Relaxed structures: Pnma CaZrO3(100) on I-42m Cu2WS4(001)

2 cells of CaZrO3(100) on 3 of Cu2WS4(001), with [001] along [100]; the film is strained by +1.2% and −3.1% in the plane and +1.0% along its normal. The learned potential PET-MAD placed the film on the substrate, for up to three pairs of terminations. DFT then relaxed up to 6 Å on each side of the interface, with the rest of the substrate held and the rest of the film rigid, and the same atoms of each slab alone.

The interface (28 Ca, 24 Cu, 84 O, 48 S, 12 W and 28 Zr atoms), relaxed in r2SCAN+rVV10:
224
Lattice="5.3975 0 0 0 16.1924 0 0 0 53.76" pbc="T T F"
S 1.407 1.408 7.258
S 3.988 3.987 7.258
S 1.407 6.806 7.258
S 3.988 9.384 7.258
S 1.407 12.203 7.258
S 3.988 14.782 7.258
W 2.698 2.698 8.545
W 2.698 8.096 8.545
W 2.698 13.493 8.545
Cu 2.697 0 8.557
Cu 0 2.694 8.561
Cu 2.697 5.398 8.557
Cu 0 8.092 8.561
Cu 2.697 10.795 8.557
Cu 0 13.489 8.561
S 3.982 1.41 9.843
S 1.409 3.984 9.843
S 3.982 6.808 9.843
S 1.409 9.381 9.843
S 3.982 12.205 9.843
S 1.409 14.779 9.843
S 1.288 1.288 12.376
S 4.109 4.109 12.376
S 1.288 6.686 12.376
S 4.109 9.507 12.376
S 1.288 12.083 12.376
S 4.109 14.904 12.376
W 0 0 13.664
Cu 2.699 0 13.664
Cu 0 2.699 13.664
W 0 5.397 13.664
Cu 2.699 5.397 13.664
Cu 0 8.096 13.664
W 0 10.795 13.664
Cu 2.699 10.795 13.664
Cu 0 13.494 13.664
S 4.109 1.288 14.953
S 1.288 4.109 14.953
S 4.109 6.686 14.953
S 1.288 9.507 14.953
S 4.109 12.083 14.953
S 1.288 14.904 14.953
S 1.411 1.411 17.428
S 3.987 3.987 17.428
S 1.411 6.808 17.428
S 3.987 9.384 17.428
S 1.411 12.206 17.428
S 3.987 14.782 17.428
Cu 2.699 0 18.716
Cu 0 2.699 18.716
W 2.699 2.699 18.716
Cu 2.699 5.397 18.716
Cu 0 8.096 18.716
W 2.699 8.096 18.716
Cu 2.699 10.795 18.716
Cu 0 13.494 18.716
W 2.699 13.494 18.716
S 3.987 1.411 20.005
S 1.411 3.987 20.005
S 3.987 6.808 20.005
S 1.411 9.384 20.005
S 3.987 12.206 20.005
S 1.411 14.782 20.005
S 1.179 6.623 22.439
S 1.391 1.328 22.541
S 3.99 4.042 22.522
S 4.088 9.548 22.452
S 1.333 12.074 22.509
S 4.207 14.93 22.516
Cu 5.32 8.078 23.705
W 0.126 0 23.81
Cu 2.821 0.02 23.818
Cu 5.387 2.692 23.791
Cu 2.574 5.384 23.781
W 5.266 5.387 23.762
W 0.02 10.775 23.755
Cu 2.72 10.789 23.823
Cu 0.08 13.488 23.808
S 3.981 6.72 25.002
S 1.274 9.426 25.013
S 1.421 14.878 25.045
S 1.153 4.15 25.118
S 4.174 12.064 25.115
S 4.247 1.257 25.167
O 2.59 0.481 27.401
O 2.707 4.837 27.446
O 2.687 8.616 27.428
O 2.582 12.977 27.388
O 0.3 6.73 27.89
O 0.199 14.819 27.927
Ca 3.409 2.661 28.015
Ca 3.407 10.793 27.995
Zr 0.871 0.559 28.277
O 1.068 2.676 28.258
Zr 0.939 4.788 28.259
Zr 0.937 8.668 28.276
O 1.077 10.779 28.281
Zr 0.875 12.892 28.29
Ca 3.526 6.731 28.463
Ca 3.438 14.82 28.486
O 4.509 1.121 29.414
O 4.562 4.246 29.429
O 4.549 9.208 29.422
O 4.5 12.334 29.409
O 1.725 0.21 30.043
O 1.747 5.145 30.046
O 1.744 8.311 30.054
O 1.725 13.248 30.05
Ca 0.621 2.687 30.756
Ca 0.624 10.769 30.762
O 4.039 6.729 30.88
O 4.02 14.823 30.88
Zr 3.481 0.659 31.13
Zr 3.498 4.702 31.121
Zr 3.5 8.754 31.126
Zr 3.484 12.796 31.132
O 2.868 2.679 31.317
O 2.868 10.776 31.324
Ca 0.876 6.723 31.529
Ca 0.853 14.828 31.531
O 5.108 1.137 32.305
O 5.107 4.209 32.316
O 5.107 9.248 32.315
O 5.109 12.318 32.305
O 2.424 0.187 32.895
O 2.425 5.172 32.896
O 2.424 8.284 32.895
O 2.425 13.268 32.896
Ca 3.555 2.68 33.709
Ca 3.555 10.776 33.709
O 0.193 6.728 33.811
O 0.193 14.824 33.811
Zr 0.762 4.703 34.05
Zr 0.762 12.799 34.05
Zr 0.761 0.656 34.051
Zr 0.761 8.752 34.051
O 1.33 2.68 34.29
O 1.33 10.776 34.29
Ca 3.365 6.728 34.392
Ca 3.365 14.824 34.392
O 4.494 1.123 35.204
O 4.495 4.235 35.206
O 4.494 9.219 35.204
O 4.495 12.332 35.206
O 1.796 0.187 35.806
O 1.796 5.172 35.807
O 1.796 8.284 35.806
O 1.796 13.268 35.807
Ca 0.666 2.68 36.62
Ca 0.666 10.776 36.62
O 4.029 6.728 36.721
O 4.029 14.824 36.721
Zr 3.459 0.655 36.962
Zr 3.46 4.704 36.96
Zr 3.459 8.752 36.962
Zr 3.46 12.8 36.96
O 2.891 2.68 37.2
O 2.891 10.776 37.2
Ca 0.856 6.728 37.303
Ca 0.856 14.824 37.303
O 5.123 1.125 38.116
O 5.123 4.234 38.117
O 5.123 9.221 38.116
O 5.123 12.33 38.117
O 2.424 0.187 38.717
O 2.425 5.172 38.717
O 2.424 8.284 38.717
O 2.425 13.268 38.717
Ca 3.555 2.68 39.53
Ca 3.555 10.776 39.53
O 0.193 6.728 39.632
O 0.193 14.824 39.632
Zr 0.761 0.656 39.872
Zr 0.762 4.703 39.871
Zr 0.761 8.752 39.872
Zr 0.762 12.799 39.871
O 1.33 2.68 40.112
O 1.33 10.776 40.112
Ca 3.365 6.728 40.213
Ca 3.365 14.824 40.213
O 4.494 1.123 41.026
O 4.495 4.235 41.027
O 4.494 9.219 41.026
O 4.495 12.332 41.027
O 1.814 0.167 41.604
O 1.814 5.192 41.605
O 1.814 8.263 41.604
O 1.814 13.288 41.605
Ca 0.654 2.681 42.394
Ca 0.654 10.777 42.394
O 4.044 6.728 42.606
O 4.044 14.824 42.606
Zr 3.422 0.658 42.796
Zr 3.423 4.702 42.794
Zr 3.422 8.755 42.796
Zr 3.423 12.798 42.794
O 2.888 2.68 43.056
O 2.888 10.776 43.056
Ca 0.896 6.728 43.15
Ca 0.896 14.824 43.15
O 5.186 1.089 43.864
O 5.184 4.27 43.868
O 5.186 9.186 43.864
O 5.184 12.366 43.868
O 2.385 0.199 44.497
O 2.389 5.157 44.501
O 2.385 8.295 44.497
O 2.389 13.254 44.501
Ca 3.421 2.685 45.503
Ca 3.421 10.781 45.503
Zr 0.604 0.749 45.636
Zr 0.604 4.614 45.638
Zr 0.604 8.845 45.636
Zr 0.604 12.71 45.638
O 0.483 6.729 45.667
O 0.483 14.825 45.667
Ca 3.53 6.73 45.859
Ca 3.53 14.826 45.859
O 1.252 2.681 46.023
O 1.252 10.777 46.023
O 4.275 0.781 46.514
O 4.273 4.584 46.516
O 4.275 8.878 46.514
O 4.273 12.68 46.516

The strained slab of Pnma CaZrO3(100) alone (28 Ca, 84 O and 28 Zr atoms), relaxed in r2SCAN+rVV10:
140
Lattice="5.3975 0 0 0 16.1924 0 0 0 33.6" pbc="T T F"
O 2.606 0.534 7.239
O 2.607 4.835 7.242
O 2.606 8.63 7.239
O 2.607 12.931 7.242
O 0.229 6.732 7.728
O 0.229 14.828 7.728
Ca 3.361 2.684 7.883
Ca 3.361 10.78 7.883
Zr 0.886 0.565 8.122
O 1.008 2.684 8.085
Zr 0.886 4.803 8.123
Zr 0.886 8.661 8.122
O 1.008 10.78 8.085
Zr 0.886 12.899 8.123
Ca 3.457 6.734 8.269
Ca 3.457 14.831 8.269
O 4.503 1.113 9.261
O 4.504 4.251 9.262
O 4.503 9.21 9.261
O 4.504 12.348 9.262
O 1.712 0.213 9.89
O 1.71 5.151 9.892
O 1.712 8.31 9.89
O 1.71 13.248 9.892
Ca 0.592 2.684 10.604
Ca 0.592 10.78 10.604
O 4.007 6.731 10.715
O 4.007 14.827 10.715
Zr 3.468 0.657 10.968
Zr 3.468 4.71 10.967
Zr 3.468 8.753 10.968
Zr 3.468 12.806 10.967
O 2.842 2.683 11.147
O 2.842 10.779 11.147
Ca 0.84 6.732 11.374
Ca 0.84 14.829 11.374
O 5.081 1.149 12.15
O 5.08 4.217 12.152
O 5.081 9.245 12.15
O 5.08 12.313 12.152
O 2.396 0.191 12.736
O 2.397 5.175 12.736
O 2.396 8.287 12.736
O 2.397 13.271 12.736
Ca 3.527 2.683 13.549
Ca 3.527 10.78 13.549
O 0.165 6.731 13.651
O 0.165 14.827 13.651
Zr 0.733 0.659 13.891
Zr 0.734 4.707 13.89
Zr 0.733 8.756 13.891
Zr 0.734 12.803 13.89
O 1.302 2.683 14.131
O 1.302 10.779 14.131
Ca 3.337 6.731 14.232
Ca 3.337 14.828 14.232
O 4.466 1.126 15.045
O 4.467 4.239 15.046
O 4.466 9.223 15.045
O 4.467 12.335 15.046
O 1.768 0.191 15.647
O 1.768 5.175 15.648
O 1.768 8.287 15.647
O 1.768 13.271 15.648
Ca 0.638 2.683 16.46
Ca 0.638 10.779 16.46
O 4.001 6.731 16.562
O 4.001 14.827 16.562
Zr 3.431 0.659 16.802
Zr 3.432 4.707 16.801
Zr 3.431 8.755 16.802
Zr 3.432 12.803 16.801
O 2.863 2.683 17.041
O 2.863 10.779 17.041
Ca 0.828 6.731 17.143
Ca 0.828 14.828 17.143
O 5.095 1.128 17.956
O 5.095 4.237 17.957
O 5.095 9.224 17.956
O 5.095 12.334 17.957
O 2.396 0.191 18.557
O 2.397 5.175 18.558
O 2.396 8.287 18.557
O 2.397 13.271 18.558
Ca 3.527 2.683 19.371
Ca 3.527 10.78 19.371
O 0.165 6.731 19.473
O 0.165 14.827 19.473
Zr 0.733 0.659 19.713
Zr 0.734 4.707 19.712
Zr 0.733 8.756 19.713
Zr 0.734 12.803 19.712
O 1.302 2.683 19.952
O 1.302 10.779 19.952
Ca 3.337 6.731 20.054
Ca 3.337 14.828 20.054
O 4.466 1.126 20.866
O 4.467 4.239 20.867
O 4.466 9.223 20.866
O 4.467 12.335 20.867
O 1.786 0.17 21.444
O 1.786 5.195 21.446
O 1.786 8.266 21.444
O 1.786 13.291 21.446
Ca 0.626 2.685 22.234
Ca 0.626 10.781 22.234
O 4.016 6.731 22.447
O 4.016 14.827 22.447
Zr 3.394 0.662 22.636
Zr 3.395 4.705 22.635
Zr 3.394 8.758 22.636
Zr 3.395 12.801 22.635
O 2.86 2.683 22.896
O 2.86 10.779 22.896
Ca 0.868 6.731 22.99
Ca 0.868 14.827 22.99
O 5.158 1.093 23.704
O 5.157 4.273 23.708
O 5.158 9.189 23.704
O 5.157 12.369 23.708
O 2.357 0.202 24.338
O 2.361 5.161 24.341
O 2.357 8.299 24.338
O 2.361 13.257 24.341
Ca 3.393 2.688 25.343
Ca 3.393 10.784 25.343
Zr 0.576 0.752 25.476
Zr 0.576 4.617 25.479
O 0.455 6.732 25.508
Zr 0.576 8.848 25.476
Zr 0.576 12.713 25.479
O 0.455 14.829 25.508
Ca 3.502 6.733 25.699
Ca 3.502 14.829 25.699
O 1.224 2.684 25.864
O 1.224 10.78 25.864
O 4.247 0.785 26.354
O 4.245 4.587 26.357
O 4.247 8.881 26.354
O 4.245 12.684 26.357
